Relaxed crystal structures

Li2RhAl (F-43m), relaxed in PBE:
{"group": "F-43m", "cell": {"a": 5.997}, "sites": [["Li", "4a", 0, 0, 0], ["Li", "4c", 0.25, 0.25, 0.25], ["Rh", "4b", 0.5, 0.5, 0.5], ["Al", "4d", 0.75, 0.75, 0.75]]}

LiTaIrAl (F-43m), relaxed in PBE:
{"group": "F-43m", "cell": {"a": 6.161}, "sites": [["Ta", "4a", 0, 0, 0], ["Al", "4b", 0.5, 0.5, 0.5], ["Ir", "4c", 0.25, 0.25, 0.25], ["Li", "4d", 0.75, 0.75, 0.75]]}

Li2Ta3Ir2Al (I-42d), relaxed in PBE:
{"group": "I-42d", "cell": {"a": 6.338, "c": 12.217}, "sites": [["Al", "4a", 0, 0, 0], ["Ta", "4b", 0, 0, 0.5], ["Ta", "8c", 0, 0, 0.256], ["Ir", "8d", 0.2413, 0.25, 0.125], ["Li", "8d", 0.7761, 0.25, 0.125]]}

Li2Ta3Os2Al (I-42d), no spin, relaxed in PBE:
{"group": "I-42d", "cell": {"a": 6.278, "c": 12.512}, "sites": [["Al", "4a", 0, 0, 0], ["Ta", "4b", 0, 0, 0.5], ["Ta", "8c", 0, 0, 0.2478], ["Os", "8d", 0.2616, 0.25, 0.125], ["Li", "8d", 0.7613, 0.25, 0.125]]}

LiTaOsAl (F-43m), relaxed in PBE:
{"group": "F-43m", "cell": {"a": 6.175}, "sites": [["Ta", "4a", 0, 0, 0], ["Al", "4b", 0.5, 0.5, 0.5], ["Os", "4c", 0.25, 0.25, 0.25], ["Li", "4d", 0.75, 0.75, 0.75]]}

Li2Ta3Os2Al (Pn-3m), relaxed in PBE:
{"group": "Pn-3m", "origin": 1, "cell": {"a": 6.261}, "sites": [["Al", "2a", 0, 0, 0], ["Os", "4b", 0.25, 0.25, 0.25], ["Li", "4c", 0.75, 0.75, 0.75], ["Ta", "6d", 0, 0.5, 0.5]]}

Li4Ta5Os4Al3 (P-43m), relaxed in PBE:
{"group": "P-43m", "cell": {"a": 6.228}, "sites": [["Ta", "1a", 0, 0, 0], ["Al", "3c", 0, 0.5, 0.5], ["Ta", "1b", 0.5, 0.5, 0.5], ["Ta", "3d", 0.5, 0, 0], ["Os", "4e", 0.2438, 0.2438, 0.2438], ["Li", "4e", 0.7438, 0.7438, 0.7438]]}

Li2HfIr4Al (I41/amd), relaxed in PBE:
{"group": "I4_1/amd", "origin": 1, "cell": {"a": 6.106, "c": 12.16}, "sites": [["Al", "4a", 0, 0, 0], ["Hf", "4b", 0, 0, 0.5], ["Li", "8e", 0, 0, 0.2557], ["Ir", "16f", 0.2343, 0.25, 0.125]]}

Li4Ta5Os5Al2 (I-42m), relaxed in PBE:
{"group": "I-42m", "cell": {"a": 6.242, "c": 12.411}, "sites": [["Ta", "2a", 0, 0, 0], ["Os", "2b", 0, 0, 0.5], ["Al", "4d", 0, 0.5, 0.25], ["Ta", "4c", 0, 0.5, 0], ["Ta", "4e", 0, 0, 0.2518], ["Os", "8i", 0.2445, 0.2445, 0.1216], ["Li", "8i", 0.2478, 0.2478, 0.3688]]}

Li4Ta5Os4Al3 (I-42m), relaxed in PBE:
{"group": "I-42m", "cell": {"a": 6.232, "c": 12.425}, "sites": [["Ta", "2a", 0, 0, 0], ["Al", "2b", 0, 0, 0.5], ["Al", "4d", 0, 0.5, 0.25], ["Ta", "4c", 0, 0.5, 0], ["Ta", "4e", 0, 0, 0.255], ["Os", "8i", 0.2412, 0.2412, 0.1226], ["Li", "8i", 0.2476, 0.2476, 0.3717]]}
